Relaxed structures from a DFT study of BCl3 adsorbed on bare α-quartz SiO2(0001), closed by siloxane bridges

They can include metastable forms and reference structures, such as a clean host or a free molecule. Learned potentials proposed many of the starting structures, and made any amorphous part.

A slab (BCl3H14O77Si35), relaxed in r2SCAN+rVV10 with the first 56 atoms held:
130
Lattice="12.8783 0 0 -6.4392 11.153 0 0 0 29" pbc="T T F"
O 4.898 0.035 5
H 0.004 0.703 5.009
O 0.299 1.628 5
H 8.283 2.296 5.009
O 8.578 3.221 5
H 3.683 3.89 5.009
O 3.978 4.815 5
H -0.916 5.483 5.009
O -0.621 6.408 5
H 7.363 7.076 5.009
O 7.658 8.001 5
H 2.764 8.669 5.009
O 3.058 9.595 5
H -1.836 10.263 5.009
H 6.634 0.006 5.192
H 2.035 1.599 5.192
H 10.314 3.192 5.192
H 5.714 4.786 5.192
H 1.115 6.379 5.192
H -3.485 7.972 5.192
H 4.794 9.565 5.192
O 7.541 0.274 5.441
O 2.942 1.867 5.441
O -1.658 3.46 5.441
O 6.621 5.053 5.441
O 2.022 6.647 5.441
O -2.578 8.24 5.441
O 5.701 9.833 5.441
Si 4.106 0.968 6.098
Si -0.493 2.562 6.098
Si 7.786 4.155 6.098
Si 3.187 5.748 6.098
Si -1.413 7.341 6.098
Si 6.866 8.935 6.098
Si 2.267 10.528 6.098
O 9.677 0.513 6.697
O 5.077 2.107 6.697
O 0.478 3.7 6.697
O 8.757 5.293 6.697
O 4.157 6.887 6.697
O -0.442 8.48 6.697
O -5.042 10.073 6.697
O -0.869 1.538 7.291
O 7.41 3.131 7.291
O 2.81 4.724 7.291
O -1.789 6.317 7.291
O 6.49 7.911 7.291
O 1.891 9.504 7.291
O -2.709 11.097 7.291
Si 10.744 0.739 7.89
Si 6.144 2.333 7.89
Si 1.545 3.926 7.89
Si -3.054 5.519 7.89
Si 5.224 7.113 7.89
Si 0.625 8.706 7.89
Si -3.974 10.299 7.89
O 6.545 0.881 8.458
O 1.944 2.473 8.457
O 10.224 4.067 8.459
O 5.624 5.66 8.454
O 1.023 7.253 8.458
O -3.569 8.847 8.455
O 4.709 10.44 8.455
O 10.154 1.574 9.134
O 5.549 3.167 9.132
O 0.951 4.76 9.133
O -3.645 6.355 9.133
O 4.635 7.948 9.135
O 0.036 9.542 9.134
O -4.566 11.133 9.134
Si 1.861 1.48 9.719
Si 10.143 3.074 9.72
Si 5.54 4.667 9.715
Si 0.939 6.259 9.718
Si -3.655 7.856 9.717
Si 4.624 9.449 9.718
Si 0.023 11.042 9.72
O 7.705 0.246 10.691
O 0.55 1.584 10.67
O 3.106 1.835 10.687
O 8.831 3.178 10.671
O -1.492 3.428 10.691
O 4.23 4.778 10.667
O 6.786 5.017 10.683
O -0.372 6.365 10.669
O 2.184 6.61 10.688
O 7.91 7.969 10.663
O -2.412 8.208 10.689
O 3.309 9.561 10.663
O 5.865 9.803 10.692
O -1.289 11.146 10.669
Si 7.831 0.319 12.306
Si 0.509 1.431 12.296
Si 3.234 1.912 12.302
Si 8.789 3.025 12.296
Si -1.365 3.504 12.306
Si 4.189 4.62 12.291
Si 6.919 5.097 12.296
Si -0.412 6.213 12.295
Si 2.313 6.691 12.302
Si 7.869 7.809 12.287
Si -2.286 8.284 12.305
Si 3.267 9.402 12.287
Si 5.992 9.875 12.307
Si -1.331 10.993 12.294
O 8.864 1.474 12.711
O 4.269 3.068 12.699
O -0.335 4.661 12.709
O 7.954 6.253 12.686
O 3.345 7.849 12.692
O -1.255 9.441 12.708
O -5.856 11.033 12.711
O 3.761 0.496 12.855
O 6.378 0.598 12.936
O -0.837 2.088 12.857
O 1.781 2.191 12.934
O 7.44 3.682 12.854
O 10.059 3.783 12.937
O 2.846 5.278 12.858
O 5.463 5.383 12.928
O -1.758 6.869 12.857
O 0.86 6.971 12.934
O 6.52 8.457 12.853
O -3.741 8.566 12.933
O 1.92 10.054 12.853
O 4.537 10.155 12.936
Cl 4.469 7.253 15.789
B 5.359 5.765 15.904
Cl 7.101 5.792 15.949
Cl 4.512 4.247 16.015

A slab (BCl3H14O77Si35), relaxed in r2SCAN+rVV10 with the first 56 atoms held:
130
Lattice="12.8783 0 0 -6.4392 11.153 0 0 0 29" pbc="T T F"
O 4.898 0.035 5
H 0.004 0.703 5.009
O 0.299 1.628 5
H 8.283 2.296 5.009
O 8.578 3.221 5
H 3.683 3.89 5.009
O 3.978 4.815 5
H -0.916 5.483 5.009
O -0.621 6.408 5
H 7.363 7.076 5.009
O 7.658 8.001 5
H 2.764 8.669 5.009
O 3.058 9.595 5
H -1.836 10.263 5.009
H 6.634 0.006 5.192
H 2.035 1.599 5.192
H 10.314 3.192 5.192
H 5.714 4.786 5.192
H 1.115 6.379 5.192
H -3.485 7.972 5.192
H 4.794 9.565 5.192
O 7.541 0.274 5.441
O 2.942 1.867 5.441
O -1.658 3.46 5.441
O 6.621 5.053 5.441
O 2.022 6.647 5.441
O -2.578 8.24 5.441
O 5.701 9.833 5.441
Si 4.106 0.968 6.098
Si -0.493 2.562 6.098
Si 7.786 4.155 6.098
Si 3.187 5.748 6.098
Si -1.413 7.341 6.098
Si 6.866 8.935 6.098
Si 2.267 10.528 6.098
O 9.677 0.513 6.697
O 5.077 2.107 6.697
O 0.478 3.7 6.697
O 8.757 5.293 6.697
O 4.157 6.887 6.697
O -0.442 8.48 6.697
O -5.042 10.073 6.697
O -0.869 1.538 7.291
O 7.41 3.131 7.291
O 2.81 4.724 7.291
O -1.789 6.317 7.291
O 6.49 7.911 7.291
O 1.891 9.504 7.291
O -2.709 11.097 7.291
Si 10.744 0.739 7.89
Si 6.144 2.333 7.89
Si 1.545 3.926 7.89
Si -3.054 5.519 7.89
Si 5.224 7.113 7.89
Si 0.625 8.706 7.89
Si -3.974 10.299 7.89
O 6.542 0.88 8.456
O 1.944 2.474 8.459
O 10.225 4.065 8.452
O 5.621 5.66 8.456
O 1.028 7.254 8.455
O -3.578 8.845 8.455
O 4.706 10.44 8.458
O 10.15 1.572 9.132
O 5.558 3.169 9.136
O 0.954 4.762 9.133
O -3.643 6.352 9.135
O 4.635 7.948 9.134
O 0.035 9.541 9.134
O -4.562 11.134 9.135
Si 1.862 1.481 9.721
Si 10.139 3.073 9.713
Si 5.542 4.67 9.72
Si 0.942 6.262 9.717
Si -3.658 7.853 9.718
Si 4.623 9.448 9.72
Si 0.022 11.041 9.719
O 7.705 0.244 10.688
O 0.55 1.585 10.671
O 3.105 1.837 10.692
O 8.825 3.181 10.66
O -1.495 3.423 10.683
O 4.23 4.772 10.671
O 6.784 5.035 10.689
O -0.372 6.374 10.663
O 2.185 6.615 10.69
O 7.907 7.954 10.667
O -2.414 8.213 10.685
O 3.31 9.553 10.669
O 5.866 9.803 10.691
O -1.29 11.147 10.669
Si 7.832 0.321 12.303
Si 0.505 1.433 12.296
Si 3.231 1.912 12.307
Si 8.784 3.029 12.285
Si -1.368 3.505 12.297
Si 4.186 4.621 12.296
Si 6.91 5.102 12.305
Si -0.415 6.215 12.288
Si 2.309 6.691 12.305
Si 7.866 7.806 12.293
Si -2.288 8.288 12.3
Si 3.266 9.4 12.294
Si 5.991 9.877 12.306
Si -1.331 10.994 12.294
O 8.865 1.478 12.703
O 4.261 3.07 12.712
O -0.332 4.661 12.69
O 7.946 6.255 12.714
O 3.34 7.849 12.709
O -1.254 9.441 12.707
O -5.858 11.035 12.712
O 7.433 3.678 12.841
O -1.766 6.866 12.848
O 3.761 0.496 12.857
O 6.379 0.6 12.934
O -0.842 2.091 12.855
O 1.777 2.19 12.938
O 10.054 3.794 12.921
O 2.839 5.276 12.857
O 5.457 5.38 12.937
O 0.854 6.972 12.933
O 6.519 8.46 12.855
O -3.743 8.574 12.924
O 1.92 10.058 12.855
O 4.537 10.157 12.936
Cl -1.441 4.971 15.896
B -3.08 5.557 15.935
Cl 8.469 4.435 15.963
Cl -3.39 7.268 15.977

A slab (BCl3H14O77Si35), relaxed in r2SCAN+rVV10 with the first 56 atoms held:
130
Lattice="12.8783 0 0 -6.4392 11.153 0 0 0 29" pbc="T T F"
O 4.898 0.035 5
H 0.004 0.703 5.009
O 0.299 1.628 5
H 8.283 2.296 5.009
O 8.578 3.221 5
H 3.683 3.89 5.009
O 3.978 4.815 5
H -0.916 5.483 5.009
O -0.621 6.408 5
H 7.363 7.076 5.009
O 7.658 8.001 5
H 2.764 8.669 5.009
O 3.058 9.595 5
H -1.836 10.263 5.009
H 6.634 0.006 5.192
H 2.035 1.599 5.192
H 10.314 3.192 5.192
H 5.714 4.786 5.192
H 1.115 6.379 5.192
H -3.485 7.972 5.192
H 4.794 9.565 5.192
O 7.541 0.274 5.441
O 2.942 1.867 5.441
O -1.658 3.46 5.441
O 6.621 5.053 5.441
O 2.022 6.647 5.441
O -2.578 8.24 5.441
O 5.701 9.833 5.441
Si 4.106 0.968 6.098
Si -0.493 2.562 6.098
Si 7.786 4.155 6.098
Si 3.187 5.748 6.098
Si -1.413 7.341 6.098
Si 6.866 8.935 6.098
Si 2.267 10.528 6.098
O 9.677 0.513 6.697
O 5.077 2.107 6.697
O 0.478 3.7 6.697
O 8.757 5.293 6.697
O 4.157 6.887 6.697
O -0.442 8.48 6.697
O -5.042 10.073 6.697
O -0.869 1.538 7.291
O 7.41 3.131 7.291
O 2.81 4.724 7.291
O -1.789 6.317 7.291
O 6.49 7.911 7.291
O 1.891 9.504 7.291
O -2.709 11.097 7.291
Si 10.744 0.739 7.89
Si 6.144 2.333 7.89
Si 1.545 3.926 7.89
Si -3.054 5.519 7.89
Si 5.224 7.113 7.89
Si 0.625 8.706 7.89
Si -3.974 10.299 7.89
O 6.542 0.881 8.458
O 1.95 2.475 8.455
O 10.227 4.067 8.455
O 5.625 5.661 8.458
O 1.024 7.253 8.457
O -3.575 8.847 8.46
O 4.706 10.439 8.454
O 10.155 1.574 9.135
O 5.555 3.169 9.134
O 0.952 4.76 9.133
O -3.644 6.354 9.134
O 4.628 7.946 9.132
O 0.031 9.54 9.132
O -4.565 11.136 9.133
Si 1.864 1.483 9.717
Si 10.143 3.075 9.717
Si 5.543 4.669 9.72
Si 0.941 6.26 9.718
Si -3.656 7.854 9.721
Si 4.62 9.447 9.714
Si 0.02 11.04 9.719
O 7.703 0.237 10.688
O 0.551 1.597 10.663
O 3.107 1.834 10.69
O 8.829 3.187 10.663
O -1.494 3.429 10.691
O 4.231 4.773 10.67
O 6.785 5.026 10.691
O -0.37 6.364 10.67
O 2.186 6.613 10.686
O 7.912 7.957 10.672
O -2.412 8.208 10.691
O 3.31 9.559 10.665
O 5.867 9.795 10.683
O -1.291 11.146 10.67
Si 7.833 0.317 12.303
Si 0.51 1.436 12.287
Si 3.233 1.911 12.305
Si 8.787 3.028 12.288
Si -1.367 3.502 12.307
Si 4.188 4.619 12.295
Si 6.912 5.098 12.306
Si -0.41 6.211 12.295
Si 2.315 6.691 12.301
Si 7.87 7.805 12.298
Si -2.285 8.284 12.306
Si 3.27 9.4 12.289
Si 6 9.877 12.296
Si -1.331 10.992 12.296
O 8.866 1.476 12.693
O 4.264 3.068 12.708
O -0.335 4.659 12.71
O 7.944 6.253 12.712
O 3.35 7.847 12.695
O -1.254 9.441 12.709
O -5.843 11.033 12.684
O 3.762 0.496 12.858
O 6.381 0.597 12.935
O -0.839 2.083 12.853
O 1.779 2.192 12.934
O 7.44 3.68 12.853
O 10.057 3.782 12.935
O 2.842 5.276 12.856
O 5.459 5.377 12.937
O -1.756 6.867 12.857
O 0.862 6.971 12.933
O 6.522 8.462 12.856
O -3.738 8.563 12.938
O 1.927 10.056 12.857
O 4.544 10.163 12.927
Cl 9.772 0.714 15.829
B 4.424 10.517 15.913
Cl 6.145 10.787 15.942
Cl 3.8 8.894 16.009

A slab (BCl3H14O77Si35), relaxed in r2SCAN+rVV10 with the first 56 atoms held:
130
Lattice="12.8783 0 0 -6.4392 11.153 0 0 0 29" pbc="T T F"
O 4.898 0.035 5
H 0.004 0.703 5.009
O 0.299 1.628 5
H 8.283 2.296 5.009
O 8.578 3.221 5
H 3.683 3.89 5.009
O 3.978 4.815 5
H -0.916 5.483 5.009
O -0.621 6.408 5
H 7.363 7.076 5.009
O 7.658 8.001 5
H 2.764 8.669 5.009
O 3.058 9.595 5
H -1.836 10.263 5.009
H 6.634 0.006 5.192
H 2.035 1.599 5.192
H 10.314 3.192 5.192
H 5.714 4.786 5.192
H 1.115 6.379 5.192
H -3.485 7.972 5.192
H 4.794 9.565 5.192
O 7.541 0.274 5.441
O 2.942 1.867 5.441
O -1.658 3.46 5.441
O 6.621 5.053 5.441
O 2.022 6.647 5.441
O -2.578 8.24 5.441
O 5.701 9.833 5.441
Si 4.106 0.968 6.098
Si -0.493 2.562 6.098
Si 7.786 4.155 6.098
Si 3.187 5.748 6.098
Si -1.413 7.341 6.098
Si 6.866 8.935 6.098
Si 2.267 10.528 6.098
O 9.677 0.513 6.697
O 5.077 2.107 6.697
O 0.478 3.7 6.697
O 8.757 5.293 6.697
O 4.157 6.887 6.697
O -0.442 8.48 6.697
O -5.042 10.073 6.697
O -0.869 1.538 7.291
O 7.41 3.131 7.291
O 2.81 4.724 7.291
O -1.789 6.317 7.291
O 6.49 7.911 7.291
O 1.891 9.504 7.291
O -2.709 11.097 7.291
Si 10.744 0.739 7.89
Si 6.144 2.333 7.89
Si 1.545 3.926 7.89
Si -3.054 5.519 7.89
Si 5.224 7.113 7.89
Si 0.625 8.706 7.89
Si -3.974 10.299 7.89
O 6.542 0.88 8.455
O 1.946 2.473 8.455
O 10.223 4.066 8.456
O 5.623 5.66 8.455
O 1.024 7.254 8.458
O -3.574 8.847 8.457
O 4.703 10.437 8.451
O 10.157 1.573 9.136
O 5.554 3.167 9.134
O 0.956 4.761 9.134
O -3.643 6.354 9.134
O 4.634 7.946 9.134
O 0.036 9.541 9.134
O -4.565 11.134 9.134
Si 1.862 1.482 9.717
Si 10.142 3.074 9.719
Si 5.541 4.668 9.717
Si 0.942 6.261 9.72
Si -3.656 7.854 9.718
Si 4.62 9.448 9.714
Si 0.021 11.041 9.718
O 7.704 0.248 10.686
O 0.549 1.591 10.665
O 3.106 1.835 10.688
O 8.83 3.179 10.668
O -1.493 3.433 10.689
O 4.228 4.773 10.666
O 6.786 5.022 10.686
O -0.37 6.367 10.67
O 2.186 6.616 10.691
O 7.909 7.958 10.667
O -2.414 8.21 10.69
O 3.308 9.556 10.663
O 5.865 9.808 10.681
O -1.291 11.145 10.668
Si 7.83 0.32 12.302
Si 0.507 1.436 12.289
Si 3.231 1.911 12.303
Si 8.787 3.026 12.293
Si -1.367 3.506 12.304
Si 4.186 4.619 12.291
Si 6.912 5.097 12.301
Si -0.412 6.215 12.295
Si 2.312 6.692 12.306
Si 7.865 7.806 12.292
Si -2.289 8.285 12.306
Si 3.265 9.401 12.287
Si 5.993 9.881 12.295
Si -1.334 10.993 12.293
O 8.863 1.474 12.707
O 4.263 3.068 12.706
O -0.336 4.663 12.709
O 7.941 6.255 12.707
O 3.346 7.85 12.702
O -1.258 9.442 12.71
O -5.852 11.036 12.698
O 6.515 8.462 12.843
O 1.917 10.054 12.847
O 3.759 0.495 12.854
O 6.377 0.599 12.933
O -0.84 2.088 12.853
O 1.777 2.193 12.932
O 7.44 3.681 12.853
O 10.057 3.785 12.935
O 2.841 5.276 12.856
O 5.458 5.374 12.929
O -1.759 6.869 12.856
O 0.859 6.973 12.936
O -3.744 8.564 12.934
O 4.539 10.156 12.928
Cl 5.248 7.059 15.758
B 4.874 8.747 15.927
Cl 3.212 9.262 16.017
Cl 6.155 9.924 16.014
